Relaxed structures: amorphous SiO2/HfO2 with an oxide layer of 50% Eu and 50% Ho

Each slab has the added oxide between SiO2 below and HfO2 above. Learned potentials melted, quenched and relaxed it. DFT then relaxed only its middle, for up to 12 steps.

A slab (Eu4Hf24Ho4O108Si24), relaxed in r2SCAN:
164
Lattice="10.5 0 0 0 10.5 0 0 0 29" pbc="T T F"
O 4.413 2.258 5.093
O 3.94 5.146 5.143
O 2.058 3.404 5.282
O 4.41 7.723 5.397
O 5.436 10.142 5.484
O 2.868 0.084 5.554
Si 3.628 3.621 5.627
O 1.858 6.798 5.552
O 9.622 7.086 5.601
Si 4.308 0.776 5.841
O 0.536 1.276 5.79
O 7.02 7.79 5.759
Si 3.434 6.524 5.879
Si 5.616 8.594 6.048
O 0.703 9.109 5.971
O 10.113 3.799 6.122
Si 0.883 2.815 6.211
O 7.891 5.193 6.232
Si 0.564 7.515 6.229
Si 1.424 10.497 6.29
Si 8.194 6.815 6.352
O 8.135 2.381 6.944
Si 8.693 3.921 6.896
O 3.928 3.719 7.216
O 4.317 1.161 7.433
O 3.536 6.479 7.489
O 1.507 2.741 7.727
O 5.439 8.671 7.665
O 0.491 7.145 7.825
O 1.609 0.13 7.912
O 8.406 7.182 7.933
O 6.822 0.281 7.961
Si 7.302 1.797 8.227
Si 4.563 2.6 8.17
O 6.127 2.892 8.268
O 8.848 4.271 8.456
Si 1.221 1.483 8.714
Si 6.03 9.64 8.815
O 10.188 1.139 8.889
Si 9.74 7.282 8.871
Si 3.692 6.194 9.078
O 9.603 8.969 9.265
O 5.224 5.74 9.424
O 2.662 5.007 9.637
O 4.637 10.034 9.602
O 8.068 1.19 9.711
O 4.037 2.8 9.693
Si 9.376 0.037 9.765
O 3.407 7.593 9.852
O 7.011 9.086 9.929
Si 8.865 4.671 10.013
O 9.559 6.188 10.036
O 1.708 2.152 10.106
Si 2.726 3.515 10.356
O 7.338 4.565 10.552
Si 3.842 8.991 10.578
Si 6.104 5.611 10.799
O 9.893 3.918 10.966
O 2.465 9.7 11.078
O 6.936 6.931 11.211
O 10.335 10.488 11.194
O 0.636 7.776 11.343
Si 6.655 8.511 11.418
O 5.016 8.634 11.687
Si 0.986 9.27 11.693
O 2.231 3.697 11.874
O 5.088 5.329 12.011
Ho 0.385 2.307 12.083
Ho 0.51 5.781 12.234
O 7.663 9.124 12.455
O 1.114 9.473 13.311
O 1.815 1.469 13.506
O 10.461 3.727 13.647
O 2.138 5.794 13.58
Hf 5.017 5.953 13.901
O 9.83 6.632 13.889
O 3.664 10.001 13.994
Si 2.118 0.013 14.144
O 6.908 6.23 14.27
Ho 8.12 8.175 14.288
Eu 2.357 3.605 14.472
O 4.677 4.172 14.54
O 3.955 7.51 14.79
Eu 8.841 4.808 14.857
O 6.133 9.007 14.874
Si 4.526 9.037 15.021
O 6.516 1.596 15.234
Ho 1.472 6.813 15.298
O 1.699 10.357 15.69
O 3.494 2.119 15.813
O 8.794 9.362 15.947
Hf 5.405 2.887 15.988
O 2.707 5.216 16.109
O 10.472 5.375 16.194
O 6.991 4.301 16.356
O 4.316 9.655 16.526
Eu 6.834 10.4 16.663
Eu 10.319 10.498 17.22
Hf 3.114 0.688 17.261
O 1.358 1.874 17.447
O 8.472 1.262 17.599
O 5.193 1.449 17.625
O 5.11 6.667 17.719
O 1.63 7.021 17.714
Hf 3.311 5.582 17.928
O 8.503 6.298 17.901
O 4.739 4.089 18.034
Hf 6.677 5.32 18.036
Hf 0.033 5.473 18.173
O 1.776 9.935 18.161
O 6.871 8.906 18.696
O 9.903 3.702 18.791
O 1.816 4.5 18.756
O 10.07 8.938 18.884
Hf 8.496 2.286 19.25
Hf 1.292 2.614 19.225
O 6.977 3.722 19.186
Hf 5.221 2.503 19.305
Hf 8.512 7.829 19.288
Hf 5.133 7.988 19.314
Hf 1.729 8.338 19.282
O 3.242 1.777 19.467
O 3.619 9.159 19.459
O 3.34 6.641 19.745
O 6.754 1.285 19.838
O 10.276 1.337 19.792
O 6.736 6.548 19.826
O 10.288 6.59 19.823
O 1.538 2.545 21.405
O 5.039 2.543 21.403
O 8.54 2.543 21.403
O 1.538 7.796 21.413
O 5.038 7.794 21.407
O 8.543 7.792 21.41
O 1.541 0.018 21.602
O 5.041 0.017 21.6
O 8.544 0.016 21.603
O 1.54 5.27 21.605
O 5.039 5.269 21.604
O 8.542 5.267 21.603
Hf 3.291 1.132 21.888
Hf 6.793 1.13 21.887
Hf 10.292 1.132 21.89
Hf 3.29 6.384 21.896
Hf 6.792 6.381 21.894
Hf 10.291 6.384 21.897
Hf 1.54 3.796 22.991
Hf 5.04 3.794 22.989
Hf 8.541 3.794 22.989
Hf 1.541 9.048 22.995
Hf 5.041 9.047 22.992
Hf 8.543 9.046 22.994
O 3.293 2.501 23.359
O 6.79 2.502 23.357
O 10.288 2.5 23.362
O 3.289 4.942 23.419
O 6.79 4.942 23.417
O 10.291 4.941 23.419
O 3.296 7.752 23.367
O 6.788 7.753 23.362
O 10.289 7.751 23.371
O 3.29 10.194 23.415
O 6.792 10.194 23.414
O 10.293 10.193 23.418

A slab (Eu4Hf24Ho4O108Si24), relaxed in r2SCAN:
164
Lattice="10.5 0 0 0 10.5 0 0 0 29" pbc="T T F"
O 0.461 9.756 5.071
O 0.655 1.933 5.176
O 9.621 7.134 5.266
O 3.019 0.403 5.503
O 9.746 4.379 5.57
Si 1.363 0.512 5.68
Si 9.87 8.713 5.764
O 8.379 9.39 5.754
Si 10.28 2.947 6.161
Si 9.252 5.818 6.213
O 5.738 10.232 6.183
O 7.651 5.815 6.619
O 3.642 8.702 6.621
Si 4.124 10.233 6.561
O 8.962 2.128 6.699
O 4.944 6.432 6.697
Si 7.14 9.61 6.811
O 2.16 6.698 7.16
O 0.056 8.493 7.217
O 1.25 0.537 7.296
Si 3.674 7.267 7.332
Si 6.43 6.566 7.412
O 0.745 3.134 7.476
O 6.796 8.162 7.475
O 10.139 5.967 7.57
Si 0.728 7.141 7.812
O 7.773 0.113 7.925
O 4.055 0.388 8.054
Si 8.644 1.46 8.151
Si 0.999 1.764 8.333
O 10.074 1.26 8.936
O 6.143 5.999 8.933
O 3.961 7.389 8.927
O 7.888 2.427 9.223
O 2.231 1.826 9.391
O 0.815 7.382 9.386
Si 3.462 0.713 9.509
Si 4.95 6.542 9.907
O 2.819 9.898 10.186
O 4.708 1.303 10.358
O 3.993 5.382 10.496
Si 8.172 2.676 10.819
Si 0.645 7.023 10.937
O 5.572 7.43 11.102
O 7.643 4.164 11.234
O 1.446 5.606 11.154
O 9.624 2.523 11.435
O 9.633 6.871 11.477
Si 5.648 0.986 11.643
O 7.18 1.569 11.616
Si 2.919 5.223 11.704
O 1.189 8.34 11.728
Si 2.382 9.45 11.704
O 5.753 9.901 11.861
O 3.055 3.601 12.168
Si 5.177 8.44 12.321
O 3.585 8.623 12.365
O 5.483 4.512 12.543
O 2.016 0.231 12.558
Eu 0.955 2.139 12.582
Si 7.094 4.625 12.68
O 4.955 1.843 12.857
O 3.191 6.011 13.04
Si 9.231 6.605 13.043
Si 4.452 3.379 13.057
O 7.636 6.117 13.057
O 10.04 0.649 13.45
O 10.154 5.452 13.636
O 5.511 7.849 13.789
O 7.439 3.651 13.941
O 9.179 7.987 13.936
Eu 8.163 1.391 14.062
O 6.732 10.209 14.289
O 1.166 3.003 14.607
O 4.323 3.609 14.647
Ho 0.067 9.568 14.647
Eu 3.667 6.682 14.935
O 4.009 10.302 14.94
Si 5.575 0.016 15.331
Eu 7.214 7.742 15.309
O 2.132 8.482 15.264
Ho 10.188 4.385 15.442
O 5.66 6.049 15.949
Si 2.795 9.81 15.896
O 9.017 10.452 15.916
O 5.707 1.532 15.959
O 8.726 2.667 15.961
Ho 2.776 3.098 15.983
Ho 6.489 3.71 15.983
O 1.679 0.488 16.058
O 2.082 5.237 16.09
O 8.713 6.088 16.062
O 5.821 9.604 16.658
Hf 8.998 1.18 17.468
O 4.393 4.192 17.45
O 3.159 9.625 17.488
O 0.372 2.22 17.714
O 10.486 4.838 17.713
O 7.106 2.29 17.839
O 7.188 4.849 17.817
O 3.613 6.99 17.779
O 0.188 7.381 17.796
O 7.125 7.431 17.801
O 3.588 1.771 17.87
Hf 1.74 6.03 17.884
Hf 5.69 0.824 18.028
Hf 5.426 5.96 18.027
Hf 8.868 6.159 18.018
Hf 1.767 0.722 18.257
O 10.381 10.279 18.351
O 7.579 10.421 18.512
O 2.087 4.503 19.141
Hf 3.611 8.538 19.242
Hf 3.827 3.339 19.271
Hf 0.146 3.478 19.31
Hf 6.991 8.716 19.328
O 5.206 9.809 19.324
Hf 7.251 3.552 19.411
Hf 0.277 8.632 19.365
O 8.935 4.752 19.626
O 8.995 2.177 19.679
O 5.426 4.627 19.66
O 1.897 7.269 19.746
O 5.375 7.329 19.734
O 8.893 7.688 19.707
O 2.008 9.786 19.668
O 5.452 2.034 19.767
O 1.869 2.079 19.818
O 0.171 3.249 21.429
O 3.668 3.25 21.427
O 7.17 3.251 21.427
O 0.174 8.502 21.423
O 3.672 8.5 21.425
O 7.174 8.502 21.424
O 0.171 0.722 21.623
O 3.671 0.723 21.62
O 7.173 0.725 21.621
O 0.168 5.973 21.623
O 3.672 5.974 21.622
O 7.169 5.973 21.622
Hf 1.92 1.837 21.911
Hf 5.422 1.838 21.909
Hf 8.922 1.838 21.912
Hf 1.92 7.087 21.907
Hf 5.421 7.089 21.908
Hf 8.918 7.087 21.909
Hf 0.169 4.501 23.013
Hf 3.67 4.501 23.012
Hf 7.168 4.501 23.011
Hf 0.171 9.749 23.01
Hf 3.671 9.751 23.009
Hf 7.172 9.752 23.009
O 1.921 0.396 23.437
O 5.42 0.397 23.433
O 8.92 0.398 23.438
O 1.921 3.205 23.384
O 5.42 3.205 23.381
O 8.922 3.206 23.384
O 1.92 5.647 23.434
O 5.42 5.647 23.436
O 8.917 5.647 23.438
O 1.92 8.455 23.378
O 5.423 8.457 23.379
O 8.921 8.456 23.38

A slab (Eu4Hf24Ho4O108Si24), relaxed in r2SCAN:
164
Lattice="10.5 0 0 0 10.5 0 0 0 29" pbc="T T F"
O 3.448 8.718 5.009
O 6.03 9.548 5.138
O 0.634 7.739 5.163
O 8.596 8.468 5.497
O 4.009 0.845 5.605
Si 2.166 7.961 5.734
Si 4.506 9.771 5.72
O 7.993 0.663 5.77
O 9.42 3.087 5.888
Si 7.485 9.611 5.911
O 9.349 5.873 5.98
O 2.666 6.396 5.961
O 3.148 3.468 6.072
Si 9.773 7.464 6.053
O 10.472 0.589 6.154
Si 9.185 1.55 6.448
Si 3.411 1.947 6.667
Si 9.834 4.478 6.694
Si 2.521 4.906 6.669
O 0.948 4.583 6.843
O 1.863 9.152 6.849
Si 1.078 0.036 7.21
O 2.069 1.305 7.326
O 4.611 9.432 7.317
O 7.209 9.273 7.474
O 10.144 7.732 7.63
O 8.902 1.745 8.048
O 4.399 2.02 7.965
O 3.348 5.159 8.026
O 9.188 4.302 8.182
Si 5.838 8.989 8.272
O 0.243 10.16 8.55
O 5.655 7.423 8.661
Si 10.38 8.611 9.017
Si 9.025 2.966 9.072
Si 3.683 2.156 9.482
Si 3.389 5.033 9.626
O 5.906 9.847 9.642
O 2.061 2.383 9.673
O 1.117 7.675 9.669
O 6.24 4.95 9.766
O 7.661 2.893 9.863
Si 5.768 6.495 9.954
O 4.067 3.64 10.067
O 1.713 5.033 10.053
O 10.198 3.016 10.164
O 9.306 8.769 10.183
O 4.024 0.909 10.391
O 4.174 6.224 10.395
Si 1.185 3.339 10.643
Si 0.884 6.471 10.71
Si 6.894 3.897 10.833
O 9.801 6.076 10.768
O 7.019 7.095 10.809
Si 4.92 10.146 10.919
O 4.183 8.814 11.341
Si 8.324 6.337 11.44
O 6.085 2.885 11.777
O 7.843 4.827 11.789
O 1.552 6.6 12.148
Ho 9.18 9.746 12.123
O 5.719 0.278 12.211
O 1.368 3.575 12.178
O 8.202 1.135 12.282
Si 6.697 1.564 12.567
O 8.573 7.285 12.726
O 0.653 9.841 12.666
Eu 3.361 7.772 13.096
O 3.057 10.091 13.71
Ho 1.04 5.037 13.829
O 5.123 6.674 13.808
O 6.351 1.904 14.109
Si 1.455 9.89 14.072
Si 8.806 7.429 14.334
O 9.036 9.042 14.345
O 1.602 8.384 14.734
Eu 4.498 0.819 14.808
O 9.865 6.297 14.778
O 2.636 5.792 14.951
O 0.913 0.518 15.086
O 1.122 3.382 15.188
O 7.585 7.362 15.445
O 6.848 4.81 15.63
Hf 5.665 6.362 15.588
O 6.057 9.932 15.584
O 8.596 1.004 15.956
Hf 10.452 2.003 16.045
Ho 7.02 2.73 16.021
Hf 8.082 9.646 16.075
O 4.487 8.032 16.301
O 4.541 2.533 16.352
O 9.078 3.474 16.361
Ho 2.329 7.434 16.535
Eu 2.808 4.03 16.573
Eu 8.817 5.553 16.755
O 4.192 0.14 16.994
Si 5.183 9.31 17.054
O 4.446 5.566 17.15
O 9.463 8.999 17.328
O 1.5 5.66 17.539
O 6.765 9.116 17.635
O 0.829 2.037 17.758
O 6.524 2.132 18.093
O 6.932 5.929 18.215
O 1.623 8.917 18.158
Hf 4.545 1.623 18.34
O 3.221 3.067 18.692
O 4.662 9.005 18.733
O 9.71 5.873 18.829
Hf 4.947 5.841 19.093
Hf 9.973 9.222 19.203
O 8.397 0.143 19.47
O 3.12 0.599 19.524
Hf 1.156 5.83 19.464
O 3.123 6.835 19.451
Hf 1.625 2.068 19.566
Hf 6.729 9.182 19.649
Hf 2.792 9.027 19.654
Hf 7.581 1.989 19.751
O 8.3 3.804 19.821
O 8.415 8.001 19.767
Hf 8.011 5.821 19.85
O 0.507 0.379 20.108
O 5.874 0.623 20.08
O 0.845 3.939 20.117
O 5.511 4.256 20.089
O 5.912 7.325 20.182
O 0.608 7.694 20.169
O 1.812 2.254 21.749
O 1.814 5.742 21.744
O 7.063 5.746 21.747
O 1.814 9.245 21.748
O 7.064 9.24 21.75
O 7.062 2.244 21.75
O 4.537 2.243 21.943
O 9.785 2.248 21.941
O 4.538 5.743 21.94
O 9.788 5.746 21.937
O 4.538 9.242 21.941
O 9.79 9.249 21.943
Hf 0.402 0.499 22.233
Hf 5.653 0.493 22.234
Hf 0.405 3.997 22.231
Hf 5.653 3.995 22.233
Hf 0.405 7.495 22.228
Hf 5.656 7.493 22.233
Hf 3.068 2.245 23.332
Hf 8.319 2.245 23.333
Hf 3.069 5.743 23.329
Hf 8.322 5.744 23.331
Hf 3.07 9.242 23.331
Hf 8.32 9.243 23.332
O 1.776 0.5 23.703
O 7.025 0.494 23.703
O 1.777 4.001 23.706
O 7.028 3.997 23.703
O 1.778 7.494 23.7
O 7.029 7.495 23.707
O 4.216 0.491 23.756
O 9.466 0.496 23.758
O 4.218 3.993 23.757
O 9.469 3.995 23.756
O 4.218 7.493 23.757
O 9.47 7.494 23.753

A slab (Eu4Hf24Ho4O108Si24), relaxed in r2SCAN:
164
Lattice="10.5 0 0 0 10.5 0 0 0 29" pbc="T T F"
O 0.962 0.732 5.221
O 6.463 9.793 5.167
O 8.982 10.395 5.228
O 3.79 0.089 5.449
O 8.366 7.775 5.405
O 9.45 2.54 5.469
O 7.145 3.904 5.548
Si 7.912 9.303 5.746
Si 9.97 1.032 5.828
O 9.337 5.275 5.778
O 4.889 5.607 5.851
O 4.597 8.189 5.895
Si 5.062 9.721 6.005
Si 2.286 0.317 6.085
O 4.737 3.018 6.091
Si 8.681 3.822 6.116
Si 5.747 4.28 6.283
Si 9.066 6.73 6.46
Si 4.341 6.861 6.756
O 0.046 7.358 6.79
O 1.889 9.407 6.796
O 2.49 1.681 6.958
O 2.732 6.909 7.101
Si 3.699 2.698 7.281
O 9.979 0.842 7.444
Si 1.471 7.931 7.354
O 7.829 9.237 7.38
O 5.452 10.163 7.544
O 8.748 3.639 7.736
O 8.011 6.479 7.719
O 3.157 4.156 7.821
O 6.177 4.528 7.834
O 5.326 6.929 8.066
Si 6.609 5.971 8.44
Si 6.807 9.943 8.434
O 4.516 2.015 8.5
O 0.675 4.201 8.46
O 7.63 0.84 8.766
Si 9.26 0.806 8.881
O 1.235 8.193 8.921
Si 9.73 3.642 9.01
Si 2.189 4.183 9.114
O 9.785 2.149 9.642
O 9.764 9.976 9.609
O 6.725 9.199 9.826
Si 3.695 1.795 9.916
O 2.366 2.746 9.88
O 6.759 5.681 10.011
Si 0.196 8.724 10.049
O 2.702 5.313 10.147
O 3.157 0.3 10.302
O 9.116 4.545 10.258
O 9.83 7.524 10.594
Si 7.571 4.634 10.95
O 4.606 2.262 11.139
O 7.044 3.111 11.067
O 1.136 9.311 11.234
Si 6.551 9.407 11.431
O 5.135 8.611 11.546
Si 2.284 10.352 11.605
Si 2.9 5.47 11.79
O 6.422 0.519 11.85
Si 6.027 2.125 11.879
Eu 9.999 6.074 12.105
O 3.022 7.073 12.061
O 1.43 4.968 12.323
O 7.8 5.355 12.357
O 7.597 8.699 12.38
O 1.71 1.009 12.537
O 4.091 4.768 12.591
Si 4.066 8.154 12.63
O 3.139 9.506 12.777
O 5.879 2.588 13.421
Eu 1.392 3.003 13.502
Ho 7.302 7.201 13.865
O 4.84 7.782 14.009
O 9.382 6.67 14.09
O 10.073 3.71 14.596
Ho 4.855 4.266 14.613
Ho 1.888 10.12 14.61
O 2.938 3.567 14.919
Eu 6.04 0.932 15.024
O 3.634 0.658 15.208
O 1.16 1.553 15.182
O 8.287 0.811 15.369
O 7.388 8.508 15.469
Hf 9.559 5.295 15.597
O 0.155 9.295 15.714
O 7.505 5.516 15.764
O 2.68 8.393 15.939
Hf 4.617 8.124 16.14
O 5.245 2.655 16.18
O 0.55 6.242 16.309
O 5.192 6.155 16.278
Hf 8.798 9.585 16.307
Hf 2.878 2.136 16.396
Ho 9.942 2.093 16.419
O 5.54 9.864 16.569
Si 6.592 5.78 17.131
Hf 0.993 7.919 17.189
O 9.394 4.084 17.345
O 1.304 1.839 17.651
O 3.418 3.857 17.671
O 9.066 0.56 17.772
O 9.521 8.227 17.788
O 3.875 1.129 18.015
O 6.408 4.451 18.038
O 7.153 6.926 18.108
O 4.458 8.214 18.131
Hf 5.175 2.932 18.286
Hf 5.249 10.136 18.531
O 1.941 6.576 18.581
O 1.71 9.192 18.696
O 6.401 1.412 18.811
Hf 9.626 4.339 19.292
O 6.994 9.482 19.258
Eu 2.067 0.782 19.428
O 0.98 3.981 19.43
Hf 2.789 4.665 19.407
Hf 8.356 7.933 19.411
Hf 8.207 0.746 19.536
Hf 3.077 7.902 19.566
O 9.147 2.543 19.974
O 4.032 3.013 19.99
O 9.326 6.216 19.979
O 4.001 6.163 20.084
O 9.364 9.672 20.1
O 3.953 9.791 20.064
O 2.77 0.957 21.676
O 8.023 0.963 21.662
O 2.771 4.447 21.683
O 8.023 4.459 21.662
O 2.773 7.945 21.675
O 8.025 7.957 21.659
O 0.048 0.959 21.871
O 5.294 0.959 21.86
O 0.049 4.457 21.875
O 5.296 4.457 21.865
O 0.051 7.96 21.866
O 5.297 7.955 21.856
Hf 9.434 6.209 22.15
Hf 4.176 2.707 22.162
Hf 9.432 2.709 22.154
Hf 4.178 6.205 22.161
Hf 4.18 9.705 22.153
Hf 9.435 9.709 22.151
Hf 6.764 0.96 23.244
Hf 6.767 4.46 23.247
Hf 6.767 7.959 23.242
Hf 1.516 0.955 23.262
Hf 1.514 4.454 23.267
Hf 1.515 7.954 23.26
O 2.807 2.7 23.64
O 8.054 2.713 23.619
O 2.806 6.204 23.635
O 8.055 6.213 23.614
O 2.807 9.7 23.624
O 8.054 9.71 23.612
O 0.363 2.706 23.691
O 5.615 2.709 23.681
O 0.363 6.209 23.687
O 5.616 6.212 23.681
O 0.364 9.707 23.688
O 5.616 9.709 23.674

A slab (Eu4Hf24Ho4O108Si24), relaxed in r2SCAN:
164
Lattice="10.5 0 0 0 10.5 0 0 0 29" pbc="T T F"
O 3.967 4.629 5.111
O 3.258 1.998 5.346
O 1.226 3.705 5.402
O 4.621 7.228 5.444
Si 2.859 3.557 5.706
O 6.643 5.344 5.774
Si 5.016 5.669 5.858
O 6.356 9.007 6.109
O 9.648 1.973 6.175
O 9.304 4.615 6.154
O 8.404 7.239 6.212
O 3.869 9.921 6.163
O 8.76 9.915 6.335
Si 10.417 3.417 6.385
Si 4.815 8.59 6.378
Si 8.084 5.656 6.539
Si 3.644 0.997 6.593
Si 7.81 8.662 6.74
Si 8.967 0.831 7.123
O 5.014 1.647 7.182
O 2.965 3.715 7.317
O 4.716 5.544 7.436
O 2.458 1.23 7.735
O 7.546 1.38 7.682
O 0.539 3.223 7.904
O 4.599 8.04 7.907
O 2.336 6.853 8.091
O 8.011 5.58 8.167
Si 6.07 1.26 8.329
Si 2.073 2.758 8.27
Si 3.93 6.607 8.334
O 9.85 0.458 8.418
O 7.625 8.585 8.374
O 5.637 10.237 8.697
O 10.43 6.488 8.891
O 0.984 8.976 8.983
Si 1.216 7.404 9.107
Si 9.04 5.8 9.431
Si 6.74 9.37 9.528
O 5.99 2.319 9.569
Si 0.157 10.195 9.605
O 4.135 6.093 9.838
O 2.237 2.996 9.851
O 1.239 0.698 10.259
O 9.42 4.559 10.396
O 6.04 8.17 10.384
O 8.332 6.844 10.508
O 7.461 10.4 10.503
O 3.895 1.256 10.682
O 1.563 7.199 10.688
Si 2.331 1.698 10.852
Si 5.108 2.312 10.913
O 9.899 9.572 10.89
O 4.518 3.808 11.24
Si 4.574 5.421 11.23
Si 6.928 7.214 11.324
O 6.073 5.873 11.625
Si 9.778 4.049 11.95
Ho 8.698 0.506 12.134
Si 2.394 7.314 12.058
O 5.92 1.839 12.226
O 9.168 2.578 12.165
O 0.822 4.185 12.346
O 3.485 6.081 12.275
Eu 9.817 7.688 12.305
O 2.156 1.775 12.449
O 3.074 8.702 12.461
O 7.486 7.948 12.632
O 9.06 5.26 12.92
O 1.298 6.994 13.213
O 9.98 9.528 13.62
O 7.208 0.191 13.734
Si 5.902 1.14 13.689
Ho 2.512 10.426 13.706
Ho 2.27 3.635 13.815
O 4.594 0.289 14.152
O 4.25 4.441 14.264
Si 8.797 5.62 14.516
O 9.148 7.237 14.6
O 6.008 2.269 14.842
Eu 3.028 6.964 14.83
Eu 7.107 8.723 14.835
O 7.239 5.356 14.854
O 2.388 1.805 15.108
O 1.9 8.86 15.167
O 5.24 7.538 15.289
Hf 5.752 4.189 15.4
O 1.952 5.194 15.501
Hf 10.401 8.806 15.459
O 9.725 4.883 15.575
O 0.062 0.258 16.079
O 8.623 9.224 16.385
Ho 4.63 1.119 16.475
O 5.948 9.889 16.646
Hf 1.443 1.51 16.834
O 4.844 5.529 16.784
Hf 0.616 5.232 16.941
Si 5.122 7.144 16.851
O 5.454 3.146 17.194
O 0.427 3.26 17.319
O 0.111 7.259 17.293
O 7.88 1.963 17.446
O 2.81 0.245 17.494
Hf 8.979 0.385 17.532
O 3.782 7.794 17.472
O 2.99 2.737 17.728
O 6.406 7.448 17.811
Hf 4.065 4.298 18.338
O 2.413 5.597 18.375
O 0.072 1.095 18.555
Hf 6.163 9.544 18.577
O 5.358 0.859 18.745
O 6.914 4.643 18.779
Hf 6.723 2.627 18.945
O 10.198 5.141 18.946
O 7.941 10.118 19.021
Hf 10.305 3.018 19.261
Hf 10.211 7.048 19.316
Hf 3.213 7.209 19.349
Eu 3.211 1.314 19.464
O 4.684 5.851 19.609
Hf 6.644 6.345 19.568
O 8.36 7.516 19.772
O 4.799 3.113 19.854
O 1.421 8.028 19.887
O 4.936 8.447 19.893
O 8.431 2.92 19.979
O 1.576 2.986 20.021
O 3.179 1.716 21.581
O 6.676 1.718 21.579
O 10.174 1.716 21.576
O 3.179 6.966 21.579
O 6.672 6.967 21.581
O 10.177 6.965 21.576
O 3.18 4.243 21.772
O 6.673 4.244 21.773
O 10.178 4.241 21.771
O 3.179 9.493 21.772
O 6.675 9.495 21.771
O 10.177 9.493 21.771
Hf 1.429 3.127 22.059
Hf 4.926 3.126 22.063
Hf 8.426 3.128 22.061
Hf 1.427 8.379 22.058
Hf 4.927 8.376 22.062
Hf 8.426 8.379 22.06
Hf 3.179 0.462 23.163
Hf 6.678 0.464 23.163
Hf 10.178 0.466 23.161
Hf 3.179 5.713 23.163
Hf 6.676 5.712 23.165
Hf 10.178 5.713 23.16
O 1.423 1.759 23.533
O 4.931 1.757 23.539
O 8.429 1.757 23.536
O 1.424 7.007 23.529
O 4.927 7.006 23.537
O 8.429 7.004 23.53
O 1.43 4.565 23.586
O 4.925 4.563 23.594
O 8.426 4.563 23.587
O 1.43 9.817 23.584
O 4.928 9.814 23.59
O 8.426 9.815 23.587

A slab (Eu4Hf24Ho4O108Si24), relaxed in r2SCAN:
164
Lattice="10.5 0 0 0 10.5 0 0 0 30" pbc="T T F"
O 2.502 4.258 5.445
O 5.231 5.897 5.667
O 10.445 3.09 5.863
Si 3.899 4.96 6.094
O 7.493 2.953 6.289
O 7.966 6.501 6.324
O 4.702 3.563 6.422
Si 1.437 3.488 6.458
Si 9.06 3.06 6.804
Si 6.396 6.218 6.811
O 0.376 6.528 6.837
O 2.119 2.193 7.122
O 3.147 6.063 7.067
Si 6.14 3.351 7.171
Si 9.309 6.097 7.207
O 9.16 4.525 7.448
O 6.425 4.864 7.748
O 5.918 7.503 7.667
O 9.197 1.808 7.837
O 1.319 4.409 7.818
Si 1.668 5.991 7.757
O 5.834 2.175 8.241
O 5.696 10.062 8.405
O 3.481 0.656 8.487
Si 2.323 1.757 8.675
O 9.209 6.753 8.655
Si 6.169 8.598 8.826
Si 5.029 0.92 8.905
O 7.749 8.847 9.018
O 0.892 1.212 9.196
O 1.892 6.64 9.237
Si 9.854 1.72 9.32
O 2.969 2.801 9.755
Si 8.772 7.844 9.805
O 9.608 3.172 9.898
O 5.264 8.109 10.059
O 10.087 8.631 10.337
O 9.394 0.623 10.428
O 4.99 1.278 10.485
O 1.134 4.611 10.669
Si 2.039 5.927 10.714
Si 3.66 2.056 11.037
O 3.607 5.633 11.043
Si 10.166 4.076 11.1
O 7.901 7.686 11.297
Si 10.053 9.937 11.311
O 2.597 0.97 11.535
O 9.131 5.211 11.451
Si 4.945 8.456 11.593
O 3.442 8.992 11.771
O 1.498 6.776 12.006
O 6.113 9.479 12.11
O 4.003 3.039 12.26
O 5.872 4.639 12.343
O 0.871 9.864 12.3
O 10.465 3.067 12.364
Si 4.484 5.649 12.422
O 5.268 7.096 12.439
Si 7.559 8.868 12.486
O 8.888 9.824 12.483
Si 2.521 10.164 12.474
O 6.071 1.635 12.966
Si 5.507 3.111 12.962
Ho 7.829 5.9 13.02
O 9.705 7.104 13.327
Si 0.734 6.575 13.408
O 3.673 5.464 13.766
Si 10.211 3.595 13.867
O 8.671 4.058 14.036
O 7.575 8.374 14.024
O 3.051 10.412 13.95
O 0.638 5.024 14.054
O 5.434 3.366 14.564
Eu 9.824 8.937 14.636
O 1.206 7.492 14.684
Eu 4.838 1.018 14.859
O 0.187 2.543 14.976
O 7.069 5.887 15.074
Eu 3.879 4.448 15.713
O 6.992 1.629 15.861
O 3.295 2.237 15.879
Ho 7.404 3.863 15.867
Eu 0.304 6.011 16.318
O 9.278 7.629 16.306
Ho 7.217 7.425 16.427
O 8.856 10.247 16.629
Ho 1.344 2.346 16.693
O 6.098 9.799 16.651
Si 7.356 0.385 16.759
O 1.956 4.5 16.907
O 9.254 4.553 16.894
O 5.668 4.654 16.952
O 0.746 0.673 18.283
O 7.3 0.717 18.384
O 7.452 6.013 18.469
O 3.925 0.594 18.577
O 0.451 5.9 18.601
O 3.893 5.872 18.613
O 3.932 8.618 18.633
O 0.541 8.664 18.629
O 7.506 8.673 18.615
O 0.478 3.314 18.679
O 3.904 3.378 18.726
O 7.45 3.416 18.664
Hf 9.34 9.811 18.703
Hf 5.653 4.682 18.9
Hf 9.153 4.651 18.89
Hf 5.607 9.881 18.891
Hf 2.228 4.684 18.988
Hf 2.27 9.912 19.024
O 9.242 0.832 20.02
Hf 0.474 1.973 20.139
Hf 3.981 1.99 20.14
Hf 7.45 2.025 20.106
Hf 3.954 7.229 20.133
Hf 7.474 7.273 20.116
Hf 0.433 7.255 20.152
O 5.743 0.841 20.313
O 5.726 6.156 20.348
O 2.196 0.839 20.427
O 2.176 6.15 20.422
O 9.183 6.121 20.36
O 5.708 8.656 20.543
O 9.248 8.658 20.514
O 5.724 3.341 20.579
O 9.21 3.32 20.578
O 2.182 3.363 20.608
O 2.215 8.648 20.607
O 0.462 2.223 22.236
O 3.959 2.223 22.237
O 7.461 2.225 22.235
O 0.463 7.473 22.238
O 3.96 7.473 22.239
O 7.464 7.474 22.238
O 3.966 4.749 22.432
O 0.467 4.75 22.433
O 7.466 4.752 22.43
O 0.465 9.999 22.432
O 3.965 9.999 22.433
O 7.465 10 22.43
Hf 2.215 3.635 22.722
Hf 5.716 3.636 22.72
Hf 9.216 3.637 22.72
Hf 2.215 8.885 22.724
Hf 5.715 8.887 22.721
Hf 9.215 8.886 22.723
Hf 0.466 0.972 23.82
Hf 3.966 0.972 23.821
Hf 7.466 0.973 23.819
Hf 0.467 6.221 23.823
Hf 3.967 6.22 23.823
Hf 7.467 6.221 23.822
O 2.212 2.265 24.195
O 5.713 2.266 24.191
O 9.213 2.266 24.192
O 2.218 5.073 24.247
O 5.718 5.074 24.246
O 9.217 5.075 24.246
O 2.212 7.515 24.198
O 5.713 7.516 24.194
O 9.215 7.516 24.196
O 2.216 10.324 24.247
O 5.717 10.325 24.245
O 9.215 10.324 24.246
